Relaxed structures: Pmmn Cu3Sn(021) on P63mc CdSe(10-10)

2 cells of Cu3Sn(021) on 3 of CdSe(10-10), with [100] along [1-210]; the film is strained by +1.1% and −3.6% in the plane and +1.7% along its normal. The learned potential PET-MAD placed the film on the substrate, for up to three pairs of terminations. DFT then relaxed up to 6 Å on each side of the interface, with the rest of the substrate held and the rest of the film rigid, and the same atoms of each slab alone.

The interface (36 Cd, 60 Cu, 36 Se and 20 Sn atoms), relaxed in r2SCAN+rVV10:
152
Lattice="4.3285 0 0 0 21.146 0 0 0 46.08" pbc="T T F"
Se 2.163 4.154 6.559
Se 2.163 11.203 6.559
Se 2.163 18.252 6.559
Cd 2.167 6.535 7.396
Cd 2.167 13.584 7.396
Cd 2.167 20.633 7.396
Cd 0 3.524 7.908
Cd 0 10.572 7.908
Cd 0 17.621 7.908
Se 0.001 0.805 8.027
Se 0.001 7.853 8.027
Se 0.001 14.902 8.027
Se 4.328 4.354 10.461
Cd 0.001 7.003 10.547
Se 4.328 11.402 10.461
Cd 0.001 14.052 10.547
Se 4.328 18.451 10.461
Cd 0.001 21.1 10.547
Se 2.164 0.87 11.739
Cd 2.164 3.523 11.739
Se 2.164 7.919 11.739
Cd 2.164 10.571 11.739
Se 2.164 14.967 11.739
Cd 2.164 17.62 11.739
Cd 2.164 -0.002 14.238
Se 2.164 4.394 14.238
Cd 2.164 7.047 14.238
Se 2.164 11.443 14.238
Cd 2.164 14.096 14.238
Se 2.164 18.492 14.238
Se 0 0.87 15.488
Cd 0 3.523 15.488
Se 0 7.919 15.488
Cd 0 10.571 15.488
Se 0 14.967 15.488
Cd 0 17.62 15.488
Cd 0 -0.002 17.987
Se 0 4.394 17.987
Cd 0 7.047 17.987
Se 0 11.443 17.987
Cd 0 14.096 17.987
Se 0 18.492 17.987
Se 2.164 0.87 19.236
Cd 2.164 3.523 19.236
Se 2.164 7.919 19.236
Cd 2.164 10.571 19.236
Se 2.164 14.967 19.236
Cd 2.164 17.62 19.236
Cd 2.164 -0.002 21.735
Se 2.164 4.394 21.735
Cd 2.164 7.047 21.735
Se 2.164 11.443 21.735
Cd 2.164 14.096 21.735
Se 2.164 18.492 21.735
Se 0.003 0.885 22.902
Cd 0.001 10.589 22.945
Cd 0.009 3.528 22.985
Se 0.004 7.944 22.969
Cd 0 17.563 22.951
Se 0.005 14.916 23.072
Se 4.034 4.388 25.446
Cd 0.027 6.984 25.415
Se 0.023 11.444 25.431
Cd 4.326 21.133 25.389
Se 0.007 18.505 25.451
Cd 0.061 14.152 25.656
Se 2.157 1.139 26.352
Cd 2.178 10.322 26.47
Se 2.194 7.654 26.816
Se 2.231 15.059 26.922
Cd 2.171 17.951 26.876
Cd 1.794 3.942 26.973
Cu 2.326 5.89 28.896
Sn 2.34 0.736 28.96
Cu 2.326 16.484 29.05
Cu 2.302 8.69 29.138
Sn 2.317 11.402 29.052
Cu 2.307 13.986 29.131
Cu 2.327 19.229 29.297
Cu 2.369 3.339 29.392
Cu 0.206 4.6 29.556
Sn 0.16 17.883 29.646
Sn 0.141 7.28 29.81
Cu 0.168 20.563 29.841
Cu 0.184 2.095 29.894
Cu 0.144 9.949 29.927
Cu 0.151 15.235 29.933
Cu 0.146 12.742 29.971
Cu 2.313 9.95 31.339
Cu 2.327 20.497 31.424
Cu 2.337 2.095 31.545
Sn 2.351 4.854 31.457
Cu 2.31 7.446 31.496
Cu 2.314 12.665 31.456
Sn 2.319 15.322 31.469
Cu 2.319 17.944 31.561
Cu 0.182 3.436 32.141
Cu 0.16 19.198 32.098
Cu 0.153 8.641 32.23
Sn 0.166 0.751 32.257
Sn 0.152 11.316 32.264
Cu 0.155 13.972 32.279
Cu 0.157 16.734 32.347
Cu 0.168 6.172 32.372
Cu 2.326 13.906 33.745
Cu 2.334 3.371 33.763
Sn 2.325 8.743 33.842
Cu 2.327 0.84 33.89
Cu 2.327 6.083 33.925
Cu 2.324 11.4 33.917
Cu 2.327 16.654 33.897
Sn 2.328 19.306 33.852
Cu 0.165 2.084 34.609
Cu 0.164 7.4 34.637
Cu 0.165 12.657 34.609
Cu 0.164 17.973 34.637
Sn 0.164 4.737 34.673
Cu 0.164 10.138 34.7
Sn 0.164 15.31 34.673
Cu 0.164 20.711 34.7
Sn 2.329 2.163 36.219
Cu 2.328 7.307 36.216
Cu 2.326 10.087 36.222
Sn 2.329 12.736 36.219
Cu 2.328 17.88 36.216
Cu 2.326 20.66 36.222
Cu 2.327 4.848 36.369
Cu 2.327 15.421 36.369
Cu 0.163 0.845 36.962
Cu 0.163 6.069 36.973
Sn 0.162 8.737 36.98
Cu 0.163 11.418 36.962
Cu 0.163 16.642 36.973
Sn 0.162 19.31 36.98
Cu 0.163 3.472 37.057
Cu 0.163 14.045 37.057
Cu 2.325 0.76 38.574
Cu 2.325 3.457 38.602
Cu 2.325 11.333 38.574
Cu 2.325 14.03 38.602
Cu 2.326 8.834 38.678
Cu 2.326 19.407 38.678
Sn 2.325 6.13 38.922
Sn 2.325 16.703 38.922
Cu 0.162 4.74 39.165
Cu 0.16 10.1 39.191
Cu 0.162 15.313 39.165
Cu 0.16 20.673 39.191
Cu 0.161 7.519 39.269
Cu 0.161 18.092 39.269
Sn 0.159 2.112 39.542
Sn 0.159 12.685 39.542

The strained slab of Pmmn Cu3Sn(021) alone (60 Cu and 20 Sn atoms), relaxed in r2SCAN+rVV10:
80
Lattice="4.3285 0 0 0 21.146 0 0 0 24" pbc="T T F"
Sn 2.33 0.823 6.721
Sn 2.33 11.395 6.721
Cu 2.329 5.967 6.997
Cu 2.329 16.54 6.997
Cu 2.329 3.411 7.082
Cu 2.329 8.746 7.072
Cu 2.329 13.985 7.082
Cu 2.329 19.319 7.072
Sn 0.165 7.365 7.313
Sn 0.165 17.938 7.314
Cu 0.165 4.686 7.628
Cu 0.165 10.026 7.604
Cu 0.165 15.258 7.628
Cu 0.165 20.599 7.604
Cu 0.165 2.18 7.701
Cu 0.165 12.753 7.701
Cu 2.331 10.002 9.17
Cu 2.331 20.575 9.17
Cu 2.331 2.076 9.298
Sn 2.331 4.766 9.291
Cu 2.331 7.417 9.269
Cu 2.331 12.649 9.298
Sn 2.33 15.339 9.291
Cu 2.33 17.99 9.269
Cu 0.167 8.643 9.865
Cu 0.167 19.216 9.865
Sn 0.167 0.75 9.998
Cu 0.167 3.404 10.024
Cu 0.167 6.192 10.034
Sn 0.167 11.323 9.998
Cu 0.167 13.976 10.024
Cu 0.166 16.765 10.034
Cu 2.332 3.335 11.532
Cu 2.332 13.908 11.532
Sn 2.332 8.735 11.581
Sn 2.332 19.308 11.581
Cu 2.332 0.816 11.683
Cu 2.332 6.095 11.679
Cu 2.332 11.389 11.683
Cu 2.332 16.668 11.68
Cu 0.169 2.085 12.357
Sn 0.168 4.738 12.421
Cu 0.168 7.401 12.385
Cu 0.168 10.139 12.448
Cu 0.169 12.658 12.357
Sn 0.168 15.311 12.421
Cu 0.168 17.974 12.385
Cu 0.168 20.712 12.448
Sn 2.333 2.165 13.967
Cu 2.332 7.308 13.963
Cu 2.33 10.088 13.97
Sn 2.333 12.738 13.967
Cu 2.332 17.881 13.963
Cu 2.33 20.662 13.97
Cu 2.331 4.849 14.117
Cu 2.331 15.422 14.117
Cu 0.167 0.846 14.71
Cu 0.167 6.071 14.721
Sn 0.166 8.738 14.728
Cu 0.167 11.419 14.71
Cu 0.167 16.644 14.721
Sn 0.166 19.311 14.728
Cu 0.167 3.473 14.805
Cu 0.167 14.046 14.805
Cu 2.329 0.761 16.322
Cu 2.329 3.458 16.349
Cu 2.329 11.334 16.322
Cu 2.329 14.031 16.349
Cu 2.329 8.835 16.426
Cu 2.329 19.408 16.426
Sn 2.329 6.131 16.67
Sn 2.329 16.704 16.67
Cu 0.165 4.741 16.912
Cu 0.164 10.101 16.938
Cu 0.165 15.314 16.912
Cu 0.164 20.674 16.938
Cu 0.165 7.52 17.017
Cu 0.165 18.093 17.017
Sn 0.163 2.113 17.29
Sn 0.163 12.686 17.29
